Relaxed structures: F-43m GaAs(110) on Cmcm Sr3Sn2O7(100)

3 cells of GaAs(110) on 2 of Sr3Sn2O7(100), with [001] along [001]; the film is strained by +1.1% and −3.4% in the plane and +0.3% along its normal. The learned potential PET-MAD placed the film on the substrate, for up to three pairs of terminations. DFT then relaxed up to 6 Å on each side of the interface, with the rest of the substrate held and the rest of the film rigid, and the same atoms of each slab alone.

The interface (36 As, 36 Ga, 56 O, 16 Sn and 24 Sr atoms), relaxed in r2SCAN+rVV10:
168
Lattice="5.7091 0 0 0 11.5818 0 0 0 57.6" pbc="T T F"
O 1.438 1.78 7.109
O 4.27 4.007 7.109
O 1.438 7.571 7.109
O 4.27 9.798 7.109
Sr 4.271 1.554 7.329
Sr 1.43 4.234 7.331
Sr 4.271 7.345 7.329
Sr 1.43 10.025 7.331
O 5.701 0.005 8.853
O 2.845 5.782 8.867
O 5.701 5.796 8.853
O 2.845 11.572 8.867
Sn 1.426 1.437 9.108
Sn 4.282 4.35 9.108
Sn 1.426 7.228 9.108
Sn 4.282 10.141 9.108
O 0.005 2.9 9.418
O 2.86 2.887 9.425
O 0.005 8.69 9.418
O 2.86 8.678 9.425
O 1.421 1.052 11.127
Sr 4.281 1.466 11.138
Sr 1.431 4.325 11.136
O 4.282 4.738 11.127
O 1.421 6.843 11.127
Sr 4.281 7.257 11.138
Sr 1.431 10.116 11.136
O 4.282 10.529 11.127
O 0 2.896 12.848
O 2.854 2.896 12.848
O 0 8.686 12.848
O 2.854 8.686 12.848
Sn 1.427 1.442 13.144
Sn 4.282 4.349 13.144
Sn 1.427 7.233 13.144
Sn 4.282 10.14 13.144
O 0 0 13.386
O 2.854 0 13.386
O 0 5.791 13.386
O 2.854 5.791 13.386
Sr 4.282 1.51 14.959
Sr 1.427 4.281 14.959
Sr 4.282 7.301 14.959
Sr 1.427 10.072 14.959
O 1.427 1.758 15.17
O 4.282 4.033 15.17
O 1.427 7.549 15.17
O 4.282 9.824 15.17
O 4.282 1.137 17.342
O 1.427 4.654 17.342
O 4.282 6.928 17.342
O 1.427 10.445 17.342
Sr 1.427 1.386 17.553
Sr 4.282 4.405 17.553
Sr 1.427 7.177 17.553
Sr 4.282 10.196 17.553
O 0 2.896 19.126
O 2.854 2.896 19.126
O 0 8.686 19.126
O 2.854 8.686 19.126
Sn 4.282 1.453 19.368
Sn 1.427 4.338 19.368
Sn 4.282 7.244 19.368
Sn 1.427 10.128 19.368
O 0 0 19.664
O 2.854 0 19.664
O 0 5.791 19.664
O 2.854 5.791 19.664
O 1.3 9.763 21.341
Sr 1.503 1.429 21.372
O 4.228 1.904 21.425
O 1.339 3.987 21.419
Sr 4.347 4.385 21.391
Sr 1.432 7.237 21.395
O 4.362 7.498 21.391
Sr 4.35 10.111 21.394
O 2.998 11.438 23.009
O 0.199 0.241 23.106
O 3.041 5.538 23.212
O 2.593 8.469 23.342
Sn 1.411 10.154 23.342
Sn 4.243 1.464 23.45
Sn 1.42 4.322 23.443
O 0.231 5.993 23.389
Sn 4.251 7.279 23.409
O 5.463 8.936 23.568
O 2.598 2.719 23.8
O 5.498 3.171 23.823
Sr 1.21 1.211 25.311
Sr 1.435 7.381 25.251
Sr 4.119 10.123 25.335
O 1.591 10.28 25.343
O 4.328 0.961 25.362
Sr 4.174 4.63 25.414
O 4.055 7.157 25.373
O 1.742 4.891 25.934
Ga 1.335 4.895 27.784
As 5.635 2.926 27.967
As 5.66 6.911 28.031
As 0.001 10.705 28.124
Ga 1.183 1.082 28.78
Ga 1.229 8.766 28.757
As 2.906 4.924 29.924
Ga 4.46 3.085 30.116
Ga 4.474 6.757 30.147
Ga 4.432 10.727 30.214
As 3.025 1.112 30.276
As 3.06 8.745 30.271
Ga 1.654 4.917 32.09
Ga 1.558 1.089 32.236
As 0.121 3.03 32.161
As 0.134 6.812 32.179
Ga 1.568 8.76 32.22
As 0.138 10.716 32.204
As 2.993 1.062 34.184
Ga 4.447 2.991 34.184
As 2.993 4.922 34.184
Ga 4.447 6.852 34.184
As 2.993 8.783 34.184
Ga 4.447 10.712 34.184
Ga 1.593 1.061 36.188
As 0.139 2.992 36.188
Ga 1.593 4.921 36.188
As 0.139 6.852 36.188
Ga 1.593 8.782 36.188
As 0.139 10.713 36.188
As 2.993 1.062 38.191
Ga 4.447 2.991 38.191
As 2.993 4.922 38.191
Ga 4.447 6.852 38.191
As 2.993 8.783 38.191
Ga 4.447 10.712 38.191
Ga 1.593 1.061 40.194
As 0.139 2.992 40.194
Ga 1.593 4.921 40.194
As 0.139 6.852 40.194
Ga 1.593 8.782 40.194
As 0.139 10.713 40.194
As 2.993 1.062 42.198
Ga 4.447 2.991 42.198
As 2.993 4.922 42.198
Ga 4.447 6.852 42.198
As 2.993 8.783 42.198
Ga 4.447 10.712 42.198
Ga 1.593 1.061 44.201
As 0.139 2.992 44.201
Ga 1.593 4.921 44.201
As 0.139 6.852 44.201
Ga 1.593 8.782 44.201
As 0.139 10.713 44.201
As 2.967 1.06 46.221
Ga 4.433 2.99 46.184
As 2.967 4.921 46.221
Ga 4.433 6.851 46.184
As 2.967 8.781 46.221
Ga 4.433 10.711 46.184
As 0.148 2.986 48.182
As 0.148 6.847 48.182
As 0.148 10.707 48.182
Ga 1.611 1.056 48.297
Ga 1.611 4.917 48.297
Ga 1.611 8.777 48.297
Ga 4.036 2.982 49.763
Ga 4.036 6.843 49.763
Ga 4.036 10.703 49.763
As 2.811 1.052 50.456
As 2.811 4.912 50.456
As 2.811 8.773 50.456

The strained slab of F-43m GaAs(110) alone (36 As and 36 Ga atoms), relaxed in r2SCAN+rVV10:
72
Lattice="5.7091 0 0 0 11.5818 0 0 0 35.84" pbc="T T F"
As 5.683 2.98 6.657
As 5.68 6.841 6.657
As 5.681 10.701 6.657
Ga 1.197 1.049 7.348
Ga 1.197 4.911 7.348
Ga 1.197 8.77 7.349
Ga 4.483 2.985 8.816
Ga 4.483 6.845 8.816
Ga 4.483 10.705 8.816
As 3.019 1.054 8.928
As 3.018 4.915 8.928
As 3.019 8.775 8.928
Ga 1.598 1.057 10.929
As 0.133 2.988 10.89
Ga 1.598 4.918 10.929
As 0.133 6.849 10.891
Ga 1.598 8.778 10.929
As 0.134 10.709 10.892
As 3.012 1.059 12.912
Ga 4.466 2.989 12.912
As 3.012 4.92 12.912
Ga 4.466 6.849 12.912
As 3.012 8.78 12.912
Ga 4.466 10.71 12.912
Ga 1.611 1.058 14.915
As 0.157 2.99 14.915
Ga 1.611 4.919 14.915
As 0.157 6.85 14.915
Ga 1.611 8.78 14.915
As 0.157 10.711 14.915
As 3.012 1.059 16.918
Ga 4.466 2.989 16.918
As 3.012 4.92 16.918
Ga 4.466 6.849 16.918
As 3.012 8.78 16.918
Ga 4.466 10.71 16.918
Ga 1.611 1.058 18.921
As 0.157 2.99 18.921
Ga 1.611 4.919 18.921
As 0.157 6.85 18.921
Ga 1.611 8.78 18.921
As 0.157 10.711 18.921
As 3.012 1.059 20.925
Ga 4.466 2.989 20.925
As 3.012 4.92 20.925
Ga 4.466 6.849 20.925
As 3.012 8.78 20.925
Ga 4.466 10.71 20.925
Ga 1.611 1.058 22.928
As 0.157 2.99 22.928
Ga 1.611 4.919 22.928
As 0.157 6.85 22.928
Ga 1.611 8.78 22.928
As 0.157 10.711 22.928
As 2.986 1.058 24.948
Ga 4.451 2.988 24.911
As 2.986 4.918 24.948
Ga 4.451 6.848 24.911
As 2.986 8.779 24.948
Ga 4.451 10.709 24.911
As 0.166 2.984 26.91
As 0.166 6.845 26.91
As 0.166 10.705 26.91
Ga 1.63 1.054 27.024
Ga 1.63 4.915 27.024
Ga 1.63 8.775 27.024
Ga 4.055 2.98 28.49
Ga 4.055 6.841 28.49
Ga 4.055 10.701 28.49
As 2.829 1.049 29.183
As 2.829 4.91 29.183
As 2.829 8.771 29.183
